Relaxed surfaces of SrMgSi2S6 (I4/mcm)

Miller indices refer to the conventional cell with roughly a = 7.2 Å, c = 17.8 Å. A slab's termination, or an adsorbate's site, needn't be the most stable one. Unless it was free, the lattice is the bulk crystal's, which may come from another functional.

A (103) slab (6 Mg, 36 S, 12 Si and 6 Sr atoms), relaxed in r2SCAN+rVV10:
60
Lattice="7.3888 0 0 -3.6944 14.0566 0 0 0 27.8139" pbc="T T F"
S 4.578 8.514 7.685
S 0.815 12.727 7.741
S 1.18 3.31 7.917
Mg 0.406 5.422 8.172
S 5.131 2.175 8.316
Si 4.063 10.186 8.582
Si 4.203 0.346 8.708
S 1.235 7.589 8.734
S -2.481 12.077 8.7
Mg 3.093 3.021 9.275
S -1.265 5.644 9.997
S 2.636 0.668 10.115
S 2.616 10.27 10.112
Si -0.031 7.331 10.383
Sr -0.155 2.67 10.466
Sr 3.645 7.298 10.522
Si 3.756 12.075 10.528
S 2.519 13.771 10.809
S -1.171 9.111 10.87
S 2.487 4.554 11.103
S 1.039 7.286 12.274
S -2.437 11.834 12.279
S 4.983 2.644 12.588
Si -0.043 9.09 12.721
Si 3.748 4.302 12.801
Mg -3.625 13.817 12.845
Sr 0.049 13.972 12.771
S 1.176 10.842 12.943
S 4.812 6.172 13.173
S 1.263 1.745 13.361
S -1.263 8.89 14.453
S 2.577 4.464 14.641
S 2.518 13.851 14.871
Si 3.641 6.334 15.012
Sr 3.646 10.721 15.043
Mg -0.069 10.876 14.969
Si 0.043 1.546 15.093
S 2.406 7.992 15.226
S 6.349 3.35 15.539
S -1.258 12.858 15.535
S 4.902 6.082 16.711
S 1.171 1.525 16.944
S 1.175 10.922 17.005
Sr 3.744 3.338 17.292
Sr 0.155 7.966 17.348
Si -0.062 12.618 17.286
Si 0.031 3.305 17.431
S 4.773 0.365 17.702
S 4.753 9.967 17.699
S 1.265 4.992 17.817
Mg 4.296 7.615 18.539
S 6.154 3.047 19.08
Si 3.186 10.29 19.106
S -1.213 12.615 19.114
Si 3.326 0.45 19.232
S 2.257 8.461 19.498
Mg -0.406 5.213 19.642
S -1.18 7.326 19.897
S 2.811 2.122 20.128
S 2.879 11.966 20.073

A (112) slab (6 Mg, 36 S, 12 Si and 6 Sr atoms), relaxed in r2SCAN+rVV10:
60
Lattice="10.1019 0 0 0 10.4493 0 0 0 28.8148" pbc="T T F"
Mg 2.351 2.612 7.625
S 3.779 0.89 8.443
S 3.779 4.335 8.443
S 0.227 2.612 8.453
S 6.892 2.612 8.506
Si 4.828 2.612 9.148
S 2.588 7.837 9.642
S 9.06 7.837 9.716
Sr 1.098 0.242 9.919
Sr 1.098 4.983 9.919
Si 4.565 7.837 10.017
S 5.858 6.219 10.162
S 5.858 9.455 10.162
Si 7.265 2.612 10.602
Si 7.202 7.837 10.729
S 8.356 0.875 11.317
S 5.238 2.612 11.265
S 8.356 4.35 11.317
S 1.963 2.612 11.591
Mg 9.772 7.837 12.007
Mg 9.748 2.612 12.143
S 7.515 7.837 12.845
S 1.019 6.115 12.981
S 4.143 7.837 13.043
S 1.019 9.559 12.981
Si 2.135 2.612 13.718
Si 2.091 7.837 13.663
S 6.569 2.612 14.322
Sr 8.397 0.019 14.407
S 3.347 0.997 14.407
S 3.347 4.228 14.407
Sr 8.397 5.205 14.407
S 0.124 2.612 14.493
Si 4.558 2.612 15.097
Si 4.602 7.837 15.152
S 5.674 6.115 15.834
S 2.55 7.837 15.772
S 5.674 9.559 15.834
S 9.28 7.837 15.97
Mg 7.047 2.612 16.672
Mg 7.023 7.837 16.808
S 4.73 2.612 17.224
S 8.439 0.875 17.498
S 8.439 4.35 17.498
S 1.455 2.612 17.55
Si 9.593 7.837 18.086
Si 9.53 2.612 18.213
S 0.836 6.219 18.653
S 0.836 9.455 18.653
Si 2.128 7.837 18.798
Sr 5.595 0.242 18.896
Sr 5.595 4.983 18.896
S 7.735 7.837 19.098
S 4.105 7.837 19.173
Si 1.865 2.612 19.667
S 9.903 2.612 20.309
S 2.914 0.89 20.371
S 6.466 2.612 20.361
S 2.914 4.335 20.371
Mg 4.342 2.612 21.19
